Relaxed structures: Pm-3m Sc3InN(100) on I4/mmm Sr4As2O(001)

5 cells of Sc3InN(100) on 4 of Sr4As2O(001), with [02-1] along [010]; the film is strained by −2.8% and −2.8% in the plane and +2.2% along its normal. The learned potential PET-MAD placed the film on the substrate, for up to three pairs of terminations. DFT then relaxed up to 6 Å on each side of the interface, with the rest of the substrate held and the rest of the film rigid, and the same atoms of each slab alone.

The interface (24 As, 15 In, 15 N, 12 O, 45 Sc and 48 Sr atoms), relaxed in r2SCAN+rVV10:
159
Lattice="9.6777 0 0 0 9.6777 0 0 0 50.4" pbc="T T F"
Sr 0.001 0.007 7.295
Sr 4.84 0.007 7.295
Sr 0.001 4.846 7.295
Sr 4.84 4.846 7.295
As 2.416 2.415 7.828
As 7.254 2.415 7.828
As 2.416 7.254 7.828
As 7.254 7.254 7.828
O 0 4.838 9.899
O 4.838 4.838 9.899
O 0 9.676 9.899
O 4.838 9.676 9.899
Sr 2.418 0 10.025
Sr 7.257 0 10.025
Sr 4.836 2.42 10.028
Sr 9.675 2.42 10.028
Sr 2.418 4.838 10.025
Sr 7.257 4.838 10.025
Sr 4.836 7.259 10.028
Sr 9.675 7.259 10.028
As 2.419 2.419 12.284
As 7.258 2.419 12.284
As 2.419 7.258 12.284
As 7.258 7.258 12.284
Sr 0 0 12.893
Sr 4.839 0 12.893
Sr 0 4.839 12.893
Sr 4.839 4.839 12.893
Sr 2.419 2.419 15.396
Sr 7.258 2.419 15.396
Sr 2.419 7.258 15.396
Sr 7.258 7.258 15.396
As 0 0 16.005
As 4.839 0 16.005
As 0 4.839 16.005
As 4.839 4.839 16.005
Sr 2.419 0 18.22
Sr 7.258 0 18.22
Sr 0 2.419 18.22
O 2.419 2.419 18.22
Sr 4.839 2.419 18.22
O 7.258 2.419 18.22
Sr 2.419 4.839 18.22
Sr 7.258 4.839 18.22
Sr 0 7.258 18.22
O 2.419 7.258 18.22
Sr 4.839 7.258 18.22
O 7.258 7.258 18.22
As 0 0 20.435
As 4.839 0 20.435
As 0 4.839 20.435
As 4.839 4.839 20.435
Sr 2.419 2.419 21.045
Sr 7.258 2.419 21.045
Sr 2.419 7.258 21.045
Sr 7.258 7.258 21.045
Sr 0 0 23.547
Sr 4.839 0 23.547
Sr 0 4.839 23.547
Sr 4.839 4.839 23.547
As 2.419 2.419 24.156
As 7.258 2.419 24.156
As 2.419 7.258 24.156
As 7.258 7.258 24.156
O 0.001 4.839 26.245
O 0 -0.001 26.301
Sr 0.128 2.399 26.315
Sr 7.239 4.711 26.32
O 4.839 4.837 26.3
Sr 2.44 4.967 26.316
Sr 9.55 7.278 26.322
O 4.84 -0.001 26.374
Sr 7.265 0.128 26.385
Sr 4.71 2.424 26.384
Sr 4.968 7.251 26.389
Sr 2.414 9.548 26.388
As 2.399 2.431 28.671
As 7.277 2.438 28.674
As 2.411 7.237 28.675
As 7.278 7.242 28.678
Sr 0.007 4.837 28.806
Sr 4.843 0.002 29.033
Sr 9.675 0.009 29.131
Sr 4.836 4.828 29.13
Sc 1.008 2.843 31.64
Sc 7.716 3.819 31.638
Sc 6.832 1.007 31.698
Sc 3.817 1.956 31.701
Sc 1.984 5.807 31.654
Sc 8.698 6.79 31.653
Sc 5.886 7.67 31.677
Sc 2.869 8.616 31.682
N 4.851 9.651 31.701
N 8.769 1.909 31.971
N 2.917 3.89 31.978
N 6.786 5.737 31.974
N 0.938 7.718 31.98
Sc 4.851 4.814 32.216
Sc 0.016 9.654 32.216
In 1.992 0.947 34.137
Sc 8.713 1.984 34.147
In 5.824 2.835 34.136
Sc 2.843 3.836 34.15
In 0.012 4.814 34.091
Sc 6.859 5.793 34.147
In 3.881 6.792 34.136
In 7.712 8.681 34.135
Sc 4.851 9.649 34.051
Sc 0.993 7.646 34.15
Sc 6.788 0.943 36.392
Sc 3.884 1.91 36.392
N 8.723 1.91 36.392
Sc 0.981 2.878 36.392
N 2.917 3.846 36.392
Sc 7.755 3.846 36.392
Sc 4.852 4.814 36.392
Sc 1.949 5.781 36.392
N 6.788 5.781 36.392
Sc 8.723 6.749 36.392
N 0.981 7.717 36.392
Sc 5.82 7.717 36.392
Sc 2.917 8.685 36.392
Sc 0.013 9.652 36.392
N 4.852 9.652 36.392
In 1.951 0.94 38.623
In 5.822 2.876 38.623
In 0.015 4.811 38.623
In 3.886 6.747 38.623
In 7.757 8.682 38.623
Sc 8.726 1.911 38.651
Sc 2.919 3.846 38.651
Sc 6.79 5.782 38.651
Sc 0.983 7.718 38.651
Sc 4.854 9.653 38.651
Sc 6.789 0.941 40.922
Sc 3.886 1.908 40.92
N 8.724 1.906 40.894
Sc 0.982 2.876 40.922
N 2.917 3.842 40.894
Sc 7.757 3.843 40.92
Sc 4.853 4.812 40.922
Sc 1.95 5.779 40.92
N 6.789 5.777 40.894
Sc 8.724 6.747 40.922
N 0.982 7.713 40.894
Sc 5.822 7.714 40.92
Sc 2.918 8.683 40.922
Sc 0.015 9.65 40.92
N 4.853 9.648 40.894
In 1.948 0.94 43.069
Sc 8.723 1.91 43.14
In 5.819 2.875 43.069
Sc 2.917 3.846 43.14
In 0.013 4.811 43.069
Sc 6.788 5.782 43.14
In 3.884 6.746 43.069
Sc 0.981 7.717 43.14
In 7.755 8.682 43.069
Sc 4.852 9.653 43.14

The strained slab of Pm-3m Sc3InN(100) alone (15 In, 15 N and 45 Sc atoms), relaxed in r2SCAN+rVV10:
75
Lattice="9.6777 0 0 0 9.6777 0 0 0 25.6" pbc="T T F"
Sc 6.79 0.939 7.116
Sc 3.883 1.908 7.116
Sc 0.984 2.874 7.116
Sc 7.755 3.844 7.116
Sc 4.854 4.81 7.116
Sc 1.948 5.779 7.116
Sc 8.726 6.746 7.116
Sc 5.819 7.715 7.116
Sc 2.919 8.681 7.116
Sc 0.012 9.65 7.116
N 8.725 1.906 7.269
N 2.919 3.841 7.269
N 6.79 5.777 7.269
N 0.983 7.712 7.269
N 4.854 9.648 7.269
In 1.955 0.941 9.45
Sc 8.728 1.911 9.472
In 5.826 2.877 9.45
Sc 2.921 3.846 9.472
In 0.019 4.812 9.45
Sc 6.792 5.782 9.472
In 3.89 6.748 9.45
Sc 0.986 7.717 9.472
In 7.761 8.683 9.45
Sc 4.857 9.653 9.472
Sc 6.791 0.942 11.736
Sc 3.888 1.91 11.736
N 8.727 1.91 11.736
Sc 0.985 2.878 11.736
N 2.92 3.846 11.736
Sc 7.759 3.846 11.736
Sc 4.856 4.813 11.736
Sc 1.952 5.781 11.736
N 6.791 5.781 11.736
Sc 8.727 6.749 11.736
N 0.985 7.717 11.736
Sc 5.823 7.717 11.736
Sc 2.92 8.684 11.736
Sc 0.017 9.652 11.736
N 4.856 9.652 11.736
In 1.954 0.94 13.967
Sc 8.729 1.911 13.995
In 5.825 2.875 13.967
Sc 2.923 3.846 13.995
In 0.019 4.811 13.967
Sc 6.794 5.782 13.995
In 3.89 6.746 13.967
Sc 0.987 7.717 13.995
In 7.761 8.682 13.967
Sc 4.858 9.653 13.995
N 8.728 1.906 16.238
N 2.921 3.841 16.238
N 6.792 5.777 16.238
N 0.986 7.713 16.238
N 4.857 9.648 16.238
Sc 6.792 0.94 16.267
Sc 3.89 1.907 16.264
Sc 0.986 2.876 16.267
Sc 7.761 3.843 16.264
Sc 4.857 4.811 16.267
Sc 1.954 5.778 16.264
Sc 8.728 6.747 16.267
Sc 5.825 7.714 16.264
Sc 2.921 8.683 16.267
Sc 0.018 9.649 16.264
In 1.952 0.939 18.413
In 5.823 2.875 18.413
In 0.016 4.81 18.413
In 3.888 6.746 18.413
In 7.759 8.681 18.413
Sc 8.727 1.91 18.484
Sc 2.921 3.846 18.484
Sc 6.792 5.781 18.484
Sc 0.985 7.717 18.484
Sc 4.856 9.652 18.484

The interface (24 As, 15 In, 15 N, 12 O, 45 Sc and 48 Sr atoms), relaxed in r2SCAN+rVV10:
159
Lattice="9.6777 0 0 0 9.6777 0 0 0 50.4" pbc="T T F"
Sr 0.001 0.007 7.252
Sr 4.84 0.007 7.252
Sr 0.001 4.846 7.252
Sr 4.84 4.846 7.252
As 2.416 2.415 7.785
As 7.254 2.415 7.785
As 2.416 7.254 7.785
As 7.254 7.254 7.785
O 0 4.838 9.856
O 4.838 4.838 9.856
O 0 9.676 9.856
O 4.838 9.676 9.856
Sr 2.418 0 9.982
Sr 7.257 0 9.982
Sr 4.836 2.42 9.985
Sr 9.675 2.42 9.985
Sr 2.418 4.838 9.982
Sr 7.257 4.838 9.982
Sr 4.836 7.259 9.985
Sr 9.675 7.259 9.985
As 2.419 2.419 12.241
As 7.258 2.419 12.241
As 2.419 7.258 12.241
As 7.258 7.258 12.241
Sr 0 0 12.851
Sr 4.839 0 12.851
Sr 0 4.839 12.851
Sr 4.839 4.839 12.851
Sr 2.419 2.419 15.353
Sr 7.258 2.419 15.353
Sr 2.419 7.258 15.353
Sr 7.258 7.258 15.353
As 0 0 15.963
As 4.839 0 15.963
As 0 4.839 15.963
As 4.839 4.839 15.963
Sr 2.419 0 18.177
Sr 7.258 0 18.177
Sr 0 2.419 18.177
O 2.419 2.419 18.177
Sr 4.839 2.419 18.177
O 7.258 2.419 18.177
Sr 2.419 4.839 18.177
Sr 7.258 4.839 18.177
Sr 0 7.258 18.177
O 2.419 7.258 18.177
Sr 4.839 7.258 18.177
O 7.258 7.258 18.177
As 0 0 20.392
As 4.839 0 20.392
As 0 4.839 20.392
As 4.839 4.839 20.392
Sr 2.419 2.419 21.002
Sr 7.258 2.419 21.002
Sr 2.419 7.258 21.002
Sr 7.258 7.258 21.002
Sr 0 0 23.504
Sr 4.839 0 23.504
Sr 0 4.839 23.504
Sr 4.839 4.839 23.504
As 2.419 2.419 24.114
As 7.258 2.419 24.114
As 2.419 7.258 24.114
As 7.258 7.258 24.114
O 9.675 0.033 26.245
Sr 4.809 2.388 26.24
Sr 0.028 7.293 26.234
O 4.842 9.647 26.232
Sr 7.259 0.007 26.269
Sr 7.256 4.835 26.316
Sr 2.419 9.673 26.304
Sr 9.67 2.45 26.381
Sr 2.418 4.834 26.404
O 4.848 4.806 26.356
O 9.665 4.877 26.38
Sr 4.85 7.229 26.355
As 2.487 7.287 28.539
As 2.377 2.347 28.552
As 7.122 2.331 28.592
As 7.377 7.381 28.588
Sr 9.646 0.051 29.001
Sr 4.865 9.621 28.982
Sr 4.927 4.508 29.066
Sr 9.573 5.226 29.07
Sc 6.407 2.052 31.682
Sc 8.014 7.769 31.687
Sc 2.374 0.098 31.881
In 1.331 6.849 31.95
In 3.392 3.006 31.955
Sc 0.452 3.821 31.989
In 7.206 4.914 31.957
Sc 4.26 6.028 31.954
In 9.164 1.014 32.08
In 5.252 8.827 32.084
N 2.367 0.084 34.149
Sc 7.206 0.081 34.122
Sc 4.314 1.086 34.113
N 6.245 2.022 34.146
Sc 8.171 2.967 34.146
Sc 5.289 3.958 34.1
Sc 2.365 4.927 34.125
Sc 9.115 5.886 34.109
Sc 6.236 6.87 34.138
N 8.164 7.821 34.146
Sc 0.42 8.76 34.113
Sc 1.433 2.013 34.157
N 0.431 3.95 34.167
N 4.298 5.895 34.154
Sc 3.302 7.833 34.151
Sc 2.367 0.083 36.397
In 9.144 1.042 36.416
Sc 6.241 2.017 36.395
In 3.345 2.994 36.411
Sc 0.425 3.953 36.399
In 7.203 4.922 36.412
Sc 4.306 5.893 36.395
In 1.387 6.853 36.411
Sc 8.165 7.826 36.395
In 5.266 8.8 36.415
N 2.366 0.084 38.656
Sc 7.204 0.084 38.656
Sc 4.301 1.051 38.656
Sc 1.398 2.019 38.656
N 6.237 2.019 38.656
Sc 8.172 2.987 38.656
N 0.43 3.954 38.656
Sc 5.269 3.954 38.656
Sc 2.366 4.922 38.656
N 4.301 5.89 38.656
Sc 9.14 5.89 38.656
Sc 6.237 6.858 38.656
Sc 3.333 7.826 38.656
N 8.172 7.826 38.656
Sc 0.43 8.793 38.656
Sc 2.367 0.084 40.92
In 9.143 1.05 40.94
Sc 6.238 2.02 40.92
In 3.337 2.986 40.94
Sc 0.431 3.955 40.92
In 7.208 4.921 40.94
Sc 4.303 5.891 40.92
In 1.401 6.857 40.94
Sc 8.174 7.826 40.92
In 5.272 8.792 40.94
N 2.365 0.079 43.123
N 6.236 2.015 43.123
N 0.429 3.95 43.123
N 4.3 5.886 43.123
N 8.171 7.821 43.123
Sc 7.201 0.081 43.277
Sc 4.3 1.047 43.275
Sc 1.394 2.016 43.277
Sc 8.171 2.983 43.275
Sc 5.266 3.952 43.277
Sc 2.365 4.918 43.275
Sc 9.136 5.887 43.277
Sc 6.236 6.854 43.275
Sc 3.33 7.823 43.277
Sc 0.429 8.789 43.275

The strained slab of Pm-3m Sc3InN(100) alone (15 In, 15 N and 45 Sc atoms), relaxed in r2SCAN+rVV10:
75
Lattice="9.6777 0 0 0 9.6777 0 0 0 25.6" pbc="T T F"
Sc 2.368 0.083 7.084
Sc 6.239 2.019 7.084
Sc 0.433 3.955 7.084
Sc 4.304 5.89 7.084
Sc 8.175 7.826 7.084
In 9.143 1.052 7.201
In 3.336 2.987 7.2
In 7.207 4.923 7.201
In 1.401 6.858 7.201
In 5.272 8.794 7.201
Sc 7.207 0.084 9.332
Sc 4.304 1.052 9.332
Sc 1.401 2.02 9.332
Sc 8.175 2.987 9.332
Sc 5.272 3.955 9.332
Sc 2.368 4.923 9.332
Sc 9.143 5.891 9.332
Sc 6.24 6.858 9.332
Sc 3.336 7.826 9.332
Sc 0.433 8.794 9.332
N 2.368 0.084 9.362
N 6.239 2.02 9.362
N 0.433 3.955 9.362
N 4.304 5.891 9.362
N 8.175 7.826 9.362
Sc 2.368 0.084 11.603
In 9.143 1.052 11.624
Sc 6.239 2.02 11.603
In 3.336 2.988 11.625
Sc 0.433 3.955 11.603
In 7.207 4.923 11.625
Sc 4.304 5.891 11.603
In 1.4 6.859 11.625
Sc 8.175 7.826 11.603
In 5.271 8.794 11.625
N 2.368 0.085 13.865
Sc 7.207 0.085 13.865
Sc 4.304 1.052 13.865
Sc 1.4 2.02 13.865
N 6.239 2.02 13.865
Sc 8.175 2.988 13.865
N 0.433 3.956 13.865
Sc 5.271 3.956 13.865
Sc 2.368 4.923 13.865
N 4.304 5.891 13.865
Sc 9.143 5.891 13.865
Sc 6.239 6.859 13.865
Sc 3.336 7.827 13.865
N 8.175 7.827 13.865
Sc 0.433 8.795 13.865
Sc 2.37 0.086 16.129
In 9.146 1.051 16.149
Sc 6.241 2.021 16.129
In 3.339 2.987 16.149
Sc 0.434 3.957 16.129
In 7.21 4.922 16.149
Sc 4.305 5.892 16.129
In 1.404 6.858 16.149
Sc 8.176 7.828 16.129
In 5.275 8.793 16.149
N 2.367 0.08 18.332
N 6.238 2.016 18.332
N 0.432 3.951 18.332
N 4.303 5.887 18.332
N 8.174 7.822 18.332
Sc 7.204 0.082 18.486
Sc 4.303 1.048 18.485
Sc 1.397 2.018 18.486
Sc 8.174 2.984 18.485
Sc 5.268 3.953 18.486
Sc 2.367 4.92 18.485
Sc 9.139 5.889 18.486
Sc 6.238 6.855 18.485
Sc 3.333 7.824 18.486
Sc 0.432 8.79 18.485
